Relaxed structures from a DFT study of Sn at the Σ13 (431)[-111] symmetric tilt grain boundary in bcc Mo

They can include metastable forms and reference structures, such as a clean host or a free molecule. Learned potentials proposed many of the starting structures, and made any amorphous part.

A periodic cell (Mo159Sn), relaxed in r2SCAN with the first 24 atoms held:
160
Lattice="10.9146 0 0 -4.5478 9.2756 0 0 0 25.2111" pbc="T T T"
Mo 1.447 1.663 0.618
Mo 4.175 1.663 0.618
Mo 6.904 1.663 0.618
Mo 9.633 1.663 0.618
Mo -2.049 4.208 0.898
Mo 0.68 4.208 0.898
Mo 3.409 4.208 0.898
Mo 6.138 4.208 0.898
Mo -2.865 6.838 1.715
Mo -0.137 6.838 1.715
Mo 2.592 6.838 1.715
Mo 5.321 6.838 1.715
Mo -0.591 2.2 23.496
Mo 2.138 2.2 23.496
Mo 4.866 2.2 23.496
Mo 7.595 2.2 23.496
Mo -4.323 8.845 24.313
Mo -1.594 8.845 24.313
Mo 1.135 8.845 24.313
Mo 3.864 8.845 24.313
Mo -0.827 6.301 24.593
Mo 1.902 6.301 24.593
Mo 4.63 6.301 24.593
Mo 7.359 6.301 24.593
Mo -3.892 9.243 2.326
Mo -1.164 9.242 2.327
Mo 1.565 9.242 2.325
Mo 4.294 9.243 2.326
Mo -0.265 2.517 2.94
Mo 2.463 2.517 2.939
Mo 5.193 2.518 2.94
Mo 7.922 2.516 2.943
Mo -1.121 4.975 3.454
Mo 1.608 4.975 3.453
Mo 4.335 4.974 3.453
Mo 7.066 4.975 3.451
Mo -2.055 7.48 4.16
Mo 0.679 7.477 4.155
Mo 3.403 7.48 4.154
Mo 6.133 7.475 4.152
Mo 1.583 0.707 4.772
Mo 4.313 0.707 4.77
Mo 7.041 0.708 4.77
Mo 9.773 0.705 4.774
Mo 0.661 3.21 5.373
Mo 3.388 3.209 5.375
Mo 6.116 3.21 5.374
Mo 8.847 3.211 5.373
Mo -0.218 5.695 5.963
Mo 2.511 5.694 5.967
Mo 5.241 5.702 5.958
Mo 7.968 5.694 5.966
Mo -3.879 8.213 6.64
Mo -1.149 8.206 6.624
Mo 1.573 8.21 6.633
Mo 4.308 8.21 6.629
Mo -0.217 1.424 7.226
Mo 2.514 1.422 7.222
Mo 5.244 1.42 7.225
Mo 7.974 1.42 7.223
Mo -1.13 3.914 7.837
Mo 1.587 3.924 7.826
Mo 4.323 3.919 7.826
Mo 7.044 3.92 7.827
Mo -2.052 6.417 8.428
Mo 0.679 6.429 8.437
Mo 3.411 6.422 8.433
Mo 6.127 6.417 8.437
Mo -2.99 8.908 9.099
Mo -0.258 8.933 9.135
Mo 2.491 8.928 9.131
Mo 5.198 8.926 9.148
Mo 3.442 2.137 9.646
Mo 0.726 2.097 9.682
Mo 6.178 2.113 9.658
Mo 8.895 2.118 9.658
Mo -0.218 4.678 10.277
Mo 2.525 4.684 10.253
Mo 5.257 4.666 10.288
Mo 7.974 4.657 10.268
Mo -1.252 7.049 10.853
Mo 1.5 7.081 10.876
Mo 4.207 7.067 10.89
Mo 6.938 7.059 10.882
Mo 5.347 0.425 11.678
Mo 7.973 0.427 11.703
Mo 10.604 0.392 11.716
Sn 2.543 0.455 11.886
Mo -1.014 2.967 11.99
Mo 4.457 2.966 11.988
Mo 7.192 2.977 11.994
Mo 1.715 3.111 12.003
Mo -3.312 7.544 13.245
Mo -0.563 7.607 13.217
Mo 2.17 7.6 13.226
Mo 4.886 7.592 13.23
Mo 5.648 5.048 13.508
Mo 0.189 5.087 13.534
Mo 2.932 5.059 13.52
Mo 8.392 5.05 13.519
Mo 6.492 2.431 14.328
Mo 9.215 2.43 14.325
Mo 1.03 2.457 14.337
Mo 3.763 2.453 14.351
Mo 4.784 0.029 14.948
Mo 7.51 0.024 14.937
Mo 10.237 0.029 14.943
Mo 2.046 0.022 14.96
Mo 6.607 6.744 15.554
Mo -1.572 6.756 15.563
Mo 1.149 6.757 15.556
Mo 3.881 6.754 15.56
Mo -0.72 4.295 16.074
Mo 2.005 4.3 16.077
Mo 4.737 4.289 16.068
Mo 7.469 4.292 16.07
Mo 0.208 1.793 16.777
Mo 2.94 1.792 16.783
Mo 5.673 1.788 16.777
Mo 8.4 1.788 16.772
Mo -3.418 8.567 17.377
Mo -0.691 8.564 17.39
Mo 2.035 8.564 17.385
Mo 4.766 8.562 17.385
Mo -2.497 6.061 17.988
Mo 0.231 6.062 17.992
Mo 2.96 6.061 17.989
Mo 5.691 6.06 17.993
Mo -1.617 3.573 18.581
Mo 1.111 3.574 18.584
Mo 3.841 3.572 18.58
Mo 6.571 3.572 18.58
Mo 7.505 1.06 19.25
Mo 10.233 1.06 19.249
Mo 2.046 1.061 19.251
Mo 4.777 1.061 19.251
Mo -1.622 7.849 19.839
Mo 1.109 7.849 19.841
Mo 3.837 7.85 19.839
Mo 6.565 7.849 19.842
Mo -0.698 5.347 20.442
Mo 2.032 5.345 20.442
Mo 4.761 5.345 20.441
Mo 7.49 5.346 20.444
Mo 0.218 2.843 21.057
Mo 2.948 2.844 21.057
Mo 5.677 2.843 21.056
Mo 8.406 2.843 21.055
Mo 1.15 0.338 21.759
Mo 3.879 0.338 21.759
Mo 6.608 0.339 21.759
Mo 9.335 0.338 21.76
Mo -2.541 7.156 22.271
Mo 0.188 7.156 22.271
Mo 2.917 7.156 22.271
Mo 5.645 7.156 22.27
Mo -1.62 4.606 22.887
Mo 1.109 4.606 22.885
Mo 3.839 4.606 22.887
Mo 6.567 4.605 22.884

A periodic cell (Mo159Sn), relaxed in r2SCAN with the first 24 atoms held:
160
Lattice="10.9146 0 0 -4.5478 9.2756 0 0 0 25.2111" pbc="T T T"
Mo 1.447 1.663 0.618
Mo 4.175 1.663 0.618
Mo 6.904 1.663 0.618
Mo 9.633 1.663 0.618
Mo -2.049 4.208 0.898
Mo 0.68 4.208 0.898
Mo 3.409 4.208 0.898
Mo 6.138 4.208 0.898
Mo -2.865 6.838 1.715
Mo -0.137 6.838 1.715
Mo 2.592 6.838 1.715
Mo 5.321 6.838 1.715
Mo -0.591 2.2 23.496
Mo 2.138 2.2 23.496
Mo 4.866 2.2 23.496
Mo 7.595 2.2 23.496
Mo -4.323 8.845 24.313
Mo -1.594 8.845 24.313
Mo 1.135 8.845 24.313
Mo 3.864 8.845 24.313
Mo -0.827 6.301 24.593
Mo 1.902 6.301 24.593
Mo 4.63 6.301 24.593
Mo 7.359 6.301 24.593
Mo -3.89 9.245 2.324
Mo -1.164 9.246 2.327
Mo 1.565 9.246 2.328
Mo 4.292 9.245 2.325
Mo -0.265 2.519 2.936
Mo 2.465 2.525 2.944
Mo 5.196 2.524 2.939
Mo 7.921 2.526 2.939
Mo -1.116 4.981 3.456
Mo 1.608 4.983 3.456
Mo 4.339 4.982 3.453
Mo 7.068 4.983 3.454
Mo -2.05 7.489 4.157
Mo 0.676 7.49 4.157
Mo 3.409 7.49 4.157
Mo 6.135 7.488 4.155
Mo 1.588 0.72 4.774
Mo 4.315 0.721 4.77
Mo 7.045 0.719 4.773
Mo 9.777 0.728 4.767
Mo 0.668 3.229 5.376
Mo 3.396 3.223 5.368
Mo 6.116 3.225 5.381
Mo 8.855 3.224 5.372
Mo -0.216 5.716 5.965
Mo 2.515 5.715 5.951
Mo 5.246 5.708 5.962
Mo 7.974 5.713 5.963
Mo -3.882 8.227 6.63
Mo -1.144 8.224 6.64
Mo 1.572 8.233 6.631
Mo 4.312 8.229 6.627
Mo -0.216 1.434 7.226
Mo 2.515 1.433 7.218
Mo 5.246 1.443 7.227
Mo 7.976 1.433 7.227
Mo -1.138 3.937 7.831
Mo 1.582 3.935 7.802
Mo 4.314 3.943 7.846
Mo 7.072 3.938 7.817
Mo 0.69 6.435 8.442
Mo 6.159 6.448 8.426
Mo -2.045 6.455 8.436
Mo 3.427 6.487 8.384
Mo -2.985 8.95 9.144
Mo -0.258 8.969 9.136
Mo 2.471 8.969 9.149
Mo 5.213 8.958 9.159
Mo 0.719 2.134 9.659
Mo 3.441 2.091 9.664
Mo 6.183 2.13 9.665
Mo 8.898 2.126 9.666
Mo 5.358 4.683 10.246
Mo -0.232 4.692 10.279
Mo 8.005 4.681 10.269
Sn 2.595 4.754 10.393
Mo -1.256 7.099 10.882
Mo 4.221 7.097 10.87
Mo 6.957 7.096 10.885
Mo 1.439 7.211 10.885
Mo 2.493 0.423 11.744
Mo 7.958 0.438 11.735
Mo 10.662 0.405 11.723
Mo 5.23 0.463 11.75
Mo 1.692 2.866 12.049
Mo -1.005 2.969 11.993
Mo 4.449 3.009 11.986
Mo 7.193 2.984 11.994
Mo -3.294 7.576 13.233
Mo -0.565 7.559 13.23
Mo 2.161 7.566 13.229
Mo 4.893 7.577 13.224
Mo 5.666 5.037 13.546
Mo 8.379 5.03 13.534
Mo 0.189 5.01 13.559
Mo 2.925 5.007 13.615
Mo 1.001 2.381 14.335
Mo 3.759 2.409 14.326
Mo 6.472 2.405 14.31
Mo 9.202 2.4 14.325
Mo -2.505 9.271 14.946
Mo 0.222 9.272 14.933
Mo 2.948 9.271 14.929
Mo 5.676 9.269 14.942
Mo -1.586 6.732 15.564
Mo 1.139 6.737 15.568
Mo 3.871 6.728 15.562
Mo 6.6 6.731 15.56
Mo -0.721 4.267 16.072
Mo 2.007 4.268 16.078
Mo 4.745 4.266 16.083
Mo 7.463 4.268 16.072
Mo 0.203 1.765 16.787
Mo 2.932 1.767 16.768
Mo 5.665 1.764 16.768
Mo 8.388 1.768 16.768
Mo -3.428 8.541 17.39
Mo -0.698 8.545 17.39
Mo 2.03 8.544 17.386
Mo 4.755 8.543 17.387
Mo -2.502 6.04 17.989
Mo 0.225 6.041 17.992
Mo 2.954 6.041 17.993
Mo 5.683 6.04 17.992
Mo -1.623 3.555 18.584
Mo 1.108 3.555 18.586
Mo 3.837 3.553 18.581
Mo 6.567 3.554 18.582
Mo 4.772 1.046 19.248
Mo 7.499 1.045 19.249
Mo 10.229 1.045 19.249
Mo 2.045 1.044 19.253
Mo -1.623 7.836 19.842
Mo 1.104 7.837 19.842
Mo 3.834 7.838 19.842
Mo 6.562 7.835 19.84
Mo -0.701 5.334 20.443
Mo 2.029 5.335 20.443
Mo 4.757 5.333 20.442
Mo 7.486 5.334 20.443
Mo 0.218 2.832 21.054
Mo 2.947 2.833 21.057
Mo 5.675 2.833 21.056
Mo 8.404 2.833 21.054
Mo 1.147 0.331 21.759
Mo 3.876 0.33 21.763
Mo 6.604 0.33 21.761
Mo 9.332 0.33 21.762
Mo -2.543 7.149 22.271
Mo 0.186 7.148 22.27
Mo 2.914 7.148 22.271
Mo 5.643 7.148 22.271
Mo -1.619 4.602 22.886
Mo 1.108 4.602 22.886
Mo 3.838 4.602 22.886
Mo 6.567 4.602 22.885

A periodic cell (Mo159Sn), relaxed in r2SCAN with the first 24 atoms held:
160
Lattice="10.9146 0 0 -4.5478 9.2756 0 0 0 25.2111" pbc="T T T"
Mo 1.447 1.663 0.618
Mo 4.175 1.663 0.618
Mo 6.904 1.663 0.618
Mo 9.633 1.663 0.618
Mo -2.049 4.208 0.898
Mo 0.68 4.208 0.898
Mo 3.409 4.208 0.898
Mo 6.138 4.208 0.898
Mo -2.865 6.838 1.715
Mo -0.137 6.838 1.715
Mo 2.592 6.838 1.715
Mo 5.321 6.838 1.715
Mo -0.591 2.2 23.496
Mo 2.138 2.2 23.496
Mo 4.866 2.2 23.496
Mo 7.595 2.2 23.496
Mo -4.323 8.845 24.313
Mo -1.594 8.845 24.313
Mo 1.135 8.845 24.313
Mo 3.864 8.845 24.313
Mo -0.827 6.301 24.593
Mo 1.902 6.301 24.593
Mo 4.63 6.301 24.593
Mo 7.359 6.301 24.593
Mo -3.894 9.243 2.323
Mo -1.167 9.244 2.328
Mo 1.561 9.243 2.327
Mo 4.291 9.244 2.33
Mo -0.269 2.519 2.938
Mo 2.46 2.518 2.938
Mo 5.189 2.519 2.938
Mo 7.917 2.519 2.937
Mo -1.126 4.976 3.451
Mo 1.603 4.976 3.451
Mo 4.331 4.977 3.45
Mo 7.061 4.976 3.452
Mo -2.058 7.481 4.154
Mo 0.67 7.481 4.154
Mo 3.399 7.478 4.151
Mo 6.131 7.48 4.151
Mo 1.575 0.711 4.771
Mo 4.305 0.71 4.77
Mo 7.028 0.713 4.769
Mo 9.76 0.705 4.762
Mo 0.653 3.212 5.369
Mo 3.384 3.21 5.369
Mo 6.111 3.211 5.367
Mo 8.84 3.212 5.372
Mo -0.23 5.701 5.962
Mo 2.501 5.701 5.961
Mo 5.229 5.698 5.961
Mo 7.959 5.699 5.962
Mo -3.889 8.21 6.629
Mo -1.165 8.212 6.628
Mo 1.566 8.209 6.627
Mo 4.298 8.219 6.621
Mo -0.227 1.421 7.214
Mo 2.508 1.423 7.224
Mo 5.221 1.426 7.238
Mo 7.959 1.422 7.219
Mo -1.151 3.929 7.822
Mo 1.585 3.929 7.811
Mo 4.318 3.924 7.811
Mo 7.035 3.926 7.825
Mo -2.054 6.421 8.447
Mo 0.66 6.438 8.434
Mo 3.404 6.442 8.422
Mo 6.121 6.427 8.433
Mo -2.995 8.916 9.134
Mo -0.257 8.928 9.137
Mo 2.462 8.931 9.14
Mo 5.191 8.929 9.14
Mo 0.66 2.107 9.601
Mo 8.862 2.108 9.649
Mo 3.402 2.121 9.694
Mo 6.154 2.114 9.654
Mo 2.554 4.728 10.181
Mo -0.22 4.649 10.272
Mo 5.252 4.668 10.267
Mo 7.96 4.67 10.268
Mo -1.242 7.063 10.886
Mo 1.484 7.072 10.888
Mo 4.22 7.084 10.887
Mo 6.931 7.065 10.888
Mo 2.492 0.294 11.661
Mo 5.225 0.411 11.698
Mo 7.917 0.399 11.692
Mo 10.655 0.422 11.695
Mo -1.081 2.956 11.98
Sn 1.717 2.969 11.999
Mo 4.508 2.992 11.996
Mo 7.172 2.959 11.994
Mo -3.272 7.601 13.227
Mo -0.532 7.586 13.224
Mo 2.194 7.609 13.229
Mo 4.922 7.617 13.225
Mo 0.215 5.048 13.503
Mo 3.001 5.1 13.509
Mo 5.698 5.066 13.524
Mo 8.398 5.058 13.52
Mo 3.784 2.432 14.336
Mo 6.498 2.426 14.337
Mo 9.211 2.426 14.336
Mo 1.008 2.408 14.448
Mo 2.067 0.017 14.949
Mo 4.792 0.015 14.938
Mo 7.524 0.022 14.947
Mo 10.25 0.008 14.959
Mo -1.563 6.747 15.55
Mo 1.163 6.743 15.553
Mo 3.893 6.746 15.557
Mo 6.623 6.754 15.56
Mo -0.712 4.295 16.071
Mo 2.02 4.283 16.08
Mo 4.753 4.287 16.075
Mo 7.48 4.292 16.076
Mo 0.217 1.778 16.807
Mo 2.958 1.782 16.787
Mo 5.674 1.787 16.77
Mo 8.409 1.788 16.778
Mo -3.407 8.555 17.396
Mo -0.679 8.558 17.388
Mo 2.048 8.557 17.387
Mo 4.775 8.56 17.396
Mo -2.488 6.056 17.991
Mo 0.24 6.056 17.986
Mo 2.969 6.054 17.988
Mo 5.696 6.056 17.99
Mo -1.61 3.572 18.586
Mo 1.121 3.571 18.587
Mo 3.85 3.568 18.584
Mo 6.577 3.568 18.582
Mo 2.057 1.055 19.254
Mo 4.786 1.054 19.254
Mo 7.509 1.057 19.252
Mo 10.237 1.054 19.26
Mo -1.612 7.845 19.842
Mo 1.115 7.846 19.841
Mo 3.841 7.843 19.843
Mo 6.573 7.844 19.844
Mo -0.691 5.343 20.444
Mo 2.037 5.344 20.445
Mo 4.766 5.343 20.444
Mo 7.494 5.344 20.444
Mo 0.225 2.841 21.06
Mo 2.953 2.841 21.058
Mo 5.682 2.841 21.058
Mo 8.409 2.841 21.058
Mo 1.155 0.335 21.763
Mo 3.883 0.336 21.761
Mo 6.61 0.335 21.761
Mo 9.339 0.337 21.758
Mo -2.537 7.154 22.273
Mo 0.191 7.153 22.272
Mo 2.92 7.154 22.272
Mo 5.648 7.153 22.272
Mo -1.617 4.605 22.887
Mo 1.112 4.605 22.887
Mo 3.84 4.604 22.886
Mo 6.569 4.605 22.887

A periodic cell (Mo159Sn), relaxed in r2SCAN with the first 24 atoms held:
160
Lattice="10.9146 0 0 -4.5478 9.2756 0 0 0 25.2111" pbc="T T T"
Mo 1.447 1.663 0.618
Mo 4.175 1.663 0.618
Mo 6.904 1.663 0.618
Mo 9.633 1.663 0.618
Mo -2.049 4.208 0.898
Mo 0.68 4.208 0.898
Mo 3.409 4.208 0.898
Mo 6.138 4.208 0.898
Mo -2.865 6.838 1.715
Mo -0.137 6.838 1.715
Mo 2.592 6.838 1.715
Mo 5.321 6.838 1.715
Mo -0.591 2.2 23.496
Mo 2.138 2.2 23.496
Mo 4.866 2.2 23.496
Mo 7.595 2.2 23.496
Mo -4.323 8.845 24.313
Mo -1.594 8.845 24.313
Mo 1.135 8.845 24.313
Mo 3.864 8.845 24.313
Mo -0.827 6.301 24.593
Mo 1.902 6.301 24.593
Mo 4.63 6.301 24.593
Mo 7.359 6.301 24.593
Mo -3.893 9.244 2.328
Mo -1.165 9.245 2.326
Mo 1.563 9.245 2.326
Mo 4.293 9.246 2.326
Mo -0.264 2.519 2.937
Mo 2.463 2.52 2.938
Mo 5.192 2.52 2.939
Mo 7.919 2.518 2.936
Mo -1.124 4.974 3.448
Mo 1.605 4.98 3.454
Mo 4.336 4.978 3.452
Mo 7.062 4.98 3.451
Mo -2.054 7.485 4.159
Mo 0.673 7.483 4.153
Mo 3.405 7.482 4.153
Mo 6.133 7.482 4.153
Mo 1.58 0.714 4.769
Mo 4.309 0.714 4.772
Mo 7.038 0.715 4.773
Mo 9.764 0.715 4.772
Mo 0.661 3.214 5.374
Mo 3.388 3.215 5.37
Mo 6.119 3.214 5.37
Mo 8.846 3.222 5.367
Mo -0.225 5.702 5.951
Mo 2.511 5.701 5.954
Mo 5.229 5.705 5.97
Mo 7.964 5.704 5.961
Mo -3.887 8.221 6.631
Mo -1.164 8.223 6.625
Mo 1.575 8.221 6.613
Mo 4.308 8.217 6.618
Mo -0.22 1.432 7.224
Mo 2.519 1.423 7.239
Mo 5.231 1.433 7.228
Mo 7.968 1.428 7.229
Mo -1.144 3.925 7.831
Mo 1.596 3.922 7.821
Mo 4.327 3.923 7.816
Mo 7.047 3.925 7.824
Mo -2.073 6.436 8.425
Mo 0.647 6.416 8.351
Mo 6.134 6.44 8.432
Mo 3.402 6.45 8.434
Mo -2.992 8.954 9.144
Mo 2.51 8.987 9.107
Mo 5.215 8.951 9.147
Mo -0.238 8.926 9.169
Mo 0.707 2.127 9.668
Mo 3.439 2.122 9.669
Mo 6.173 2.13 9.665
Mo 8.914 2.142 9.671
Mo 2.563 4.626 10.241
Mo -0.203 4.687 10.278
Mo 5.265 4.675 10.267
Mo 7.97 4.67 10.265
Mo -1.375 7.08 10.885
Sn 1.387 7.076 10.883
Mo 4.232 7.08 10.875
Mo 6.911 7.09 10.887
Mo 7.964 0.449 11.724
Mo -0.217 0.45 11.73
Mo 2.486 0.456 11.727
Mo 5.243 0.49 11.762
Mo -1.001 2.982 11.995
Mo 1.734 3.003 12
Mo 4.462 2.997 12.001
Mo 7.194 2.99 11.997
Mo -3.297 7.592 13.23
Mo -0.569 7.578 13.222
Mo 4.898 7.589 13.226
Mo 2.209 7.584 13.32
Mo 5.671 5.045 13.537
Mo 8.387 5.044 13.53
Mo 0.194 5.029 13.579
Mo 2.947 5.014 13.591
Mo 1.031 2.407 14.323
Mo 3.758 2.414 14.326
Mo 6.486 2.414 14.324
Mo 9.215 2.41 14.326
Mo 2.06 0.005 14.933
Mo 4.773 0.009 14.936
Mo 7.515 0.008 14.949
Mo 10.238 0.009 14.94
Mo -1.575 6.749 15.56
Mo 1.157 6.747 15.568
Mo 3.899 6.735 15.581
Mo 6.61 6.74 15.565
Mo -0.71 4.282 16.07
Mo 2.019 4.276 16.088
Mo 4.752 4.275 16.083
Mo 7.474 4.281 16.072
Mo 0.217 1.774 16.774
Mo 2.943 1.775 16.775
Mo 5.675 1.774 16.77
Mo 8.402 1.784 16.777
Mo -3.418 8.553 17.389
Mo -0.69 8.551 17.391
Mo 2.04 8.553 17.395
Mo 4.768 8.554 17.392
Mo -2.493 6.047 17.99
Mo 0.231 6.048 17.995
Mo 2.965 6.047 17.997
Mo 5.695 6.048 17.999
Mo -1.614 3.559 18.581
Mo 1.114 3.562 18.584
Mo 3.845 3.56 18.585
Mo 6.573 3.562 18.586
Mo 2.05 1.051 19.252
Mo 4.778 1.051 19.251
Mo 7.507 1.052 19.254
Mo 10.236 1.052 19.252
Mo -1.618 7.842 19.841
Mo 1.111 7.843 19.845
Mo 3.84 7.842 19.845
Mo 6.569 7.842 19.842
Mo -0.695 5.34 20.444
Mo 2.034 5.339 20.445
Mo 4.762 5.339 20.445
Mo 7.493 5.339 20.444
Mo 0.221 2.837 21.055
Mo 2.95 2.837 21.057
Mo 5.679 2.837 21.057
Mo 8.408 2.837 21.056
Mo 1.151 0.334 21.761
Mo 3.88 0.334 21.761
Mo 6.608 0.334 21.761
Mo 9.337 0.334 21.761
Mo -2.54 7.152 22.272
Mo 0.188 7.151 22.271
Mo 2.917 7.151 22.272
Mo 5.647 7.151 22.273
Mo -1.619 4.603 22.887
Mo 1.11 4.604 22.886
Mo 3.839 4.603 22.887
Mo 6.569 4.603 22.885

A periodic cell (Mo159Sn), relaxed in r2SCAN with the first 24 atoms held:
160
Lattice="10.9146 0 0 -4.5478 9.2756 0 0 0 25.2111" pbc="T T T"
Mo 1.447 1.663 0.618
Mo 4.175 1.663 0.618
Mo 6.904 1.663 0.618
Mo 9.633 1.663 0.618
Mo -2.049 4.208 0.898
Mo 0.68 4.208 0.898
Mo 3.409 4.208 0.898
Mo 6.138 4.208 0.898
Mo -2.865 6.838 1.715
Mo -0.137 6.838 1.715
Mo 2.592 6.838 1.715
Mo 5.321 6.838 1.715
Mo -0.591 2.2 23.496
Mo 2.138 2.2 23.496
Mo 4.866 2.2 23.496
Mo 7.595 2.2 23.496
Mo -4.323 8.845 24.313
Mo -1.594 8.845 24.313
Mo 1.135 8.845 24.313
Mo 3.864 8.845 24.313
Mo -0.827 6.301 24.593
Mo 1.902 6.301 24.593
Mo 4.63 6.301 24.593
Mo 7.359 6.301 24.593
Mo -3.89 9.243 2.33
Mo -1.161 9.244 2.335
Mo 1.568 9.243 2.332
Mo 4.297 9.243 2.328
Mo -0.262 2.517 2.944
Mo 2.467 2.518 2.942
Mo 5.196 2.518 2.942
Mo 7.925 2.518 2.945
Mo -1.114 4.982 3.455
Mo 1.613 4.976 3.458
Mo 4.341 4.976 3.453
Mo 7.069 4.975 3.457
Mo -2.047 7.479 4.16
Mo 0.679 7.483 4.164
Mo 3.414 7.478 4.15
Mo 6.132 7.483 4.165
Mo 1.59 0.71 4.777
Mo 4.314 0.709 4.773
Mo 7.047 0.711 4.765
Mo 9.775 0.708 4.774
Mo 0.663 3.209 5.375
Mo 3.402 3.203 5.384
Mo 6.119 3.215 5.376
Mo 8.852 3.212 5.377
Mo -0.219 5.692 5.968
Mo 2.518 5.686 5.955
Mo 5.247 5.699 5.963
Mo 7.974 5.697 5.968
Mo -3.867 8.211 6.635
Mo -1.155 8.211 6.641
Mo 1.577 8.197 6.593
Mo 4.308 8.212 6.642
Mo -0.198 1.424 7.231
Mo 2.52 1.428 7.232
Mo 5.263 1.408 7.249
Mo 7.983 1.448 7.21
Mo -1.124 3.933 7.833
Mo 1.594 3.915 7.827
Mo 4.327 3.927 7.829
Mo 7.052 3.94 7.832
Mo -2.048 6.429 8.448
Mo 0.697 6.44 8.443
Mo 3.428 6.372 8.423
Mo 6.155 6.433 8.443
Mo -2.966 8.939 9.161
Mo -0.296 8.927 9.177
Mo 5.287 8.941 9.16
Sn 2.507 8.921 9.25
Mo 0.731 2.125 9.673
Mo 3.439 2.123 9.672
Mo 8.899 2.112 9.667
Mo 6.156 2.206 9.688
Mo 2.533 4.649 10.276
Mo -0.206 4.653 10.265
Mo 5.255 4.681 10.291
Mo 7.991 4.686 10.274
Mo -1.255 7.072 10.908
Mo 4.197 7.101 10.879
Mo 6.951 7.07 10.897
Mo 1.437 6.973 10.96
Mo 2.511 0.439 11.742
Mo 5.254 0.455 11.745
Mo -0.185 0.456 11.751
Mo 8.023 0.512 11.893
Mo -0.995 2.993 11.988
Mo 1.732 2.981 11.998
Mo 4.454 2.987 12.006
Mo 7.191 3.019 12.006
Mo -3.301 7.598 13.232
Mo -0.577 7.602 13.24
Mo 2.147 7.595 13.245
Mo 4.88 7.582 13.22
Mo 0.202 5.062 13.507
Mo 2.929 5.057 13.523
Mo 5.653 5.061 13.527
Mo 8.389 5.06 13.525
Mo 1.021 2.431 14.323
Mo 3.755 2.426 14.325
Mo 6.483 2.437 14.324
Mo 9.209 2.439 14.317
Mo 2.036 0.026 14.938
Mo 4.773 0.028 14.934
Mo 7.502 0.029 14.936
Mo 10.218 0.024 14.919
Mo -1.579 6.754 15.557
Mo 1.15 6.756 15.559
Mo 3.875 6.753 15.555
Mo 6.602 6.754 15.557
Mo -0.718 4.296 16.072
Mo 2.006 4.292 16.065
Mo 4.736 4.291 16.071
Mo 7.467 4.294 16.068
Mo 0.205 1.788 16.764
Mo 2.935 1.788 16.767
Mo 5.665 1.788 16.77
Mo 8.393 1.789 16.765
Mo -3.428 8.565 17.38
Mo -0.697 8.562 17.386
Mo 2.031 8.563 17.388
Mo 4.761 8.565 17.381
Mo -2.502 6.061 17.987
Mo 0.228 6.057 17.989
Mo 2.957 6.059 17.987
Mo 5.685 6.06 17.987
Mo -1.619 3.572 18.577
Mo 1.111 3.571 18.578
Mo 3.838 3.572 18.578
Mo 6.567 3.572 18.579
Mo 2.044 1.061 19.245
Mo 4.773 1.062 19.247
Mo 7.503 1.061 19.247
Mo 10.23 1.061 19.246
Mo 1.107 7.85 19.837
Mo 3.836 7.849 19.837
Mo -1.622 7.85 19.836
Mo 6.564 7.851 19.837
Mo -0.699 5.347 20.438
Mo 2.03 5.346 20.44
Mo 4.759 5.346 20.439
Mo 7.487 5.346 20.439
Mo 0.219 2.843 21.052
Mo 2.946 2.843 21.054
Mo 5.675 2.843 21.053
Mo 8.404 2.843 21.053
Mo 1.149 0.338 21.759
Mo 3.877 0.338 21.758
Mo 6.606 0.338 21.757
Mo 9.335 0.339 21.758
Mo -2.542 7.156 22.27
Mo 0.186 7.156 22.269
Mo 2.915 7.155 22.27
Mo 5.643 7.155 22.269
Mo -1.621 4.605 22.882
Mo 1.107 4.607 22.883
Mo 3.837 4.606 22.883
Mo 6.566 4.606 22.883
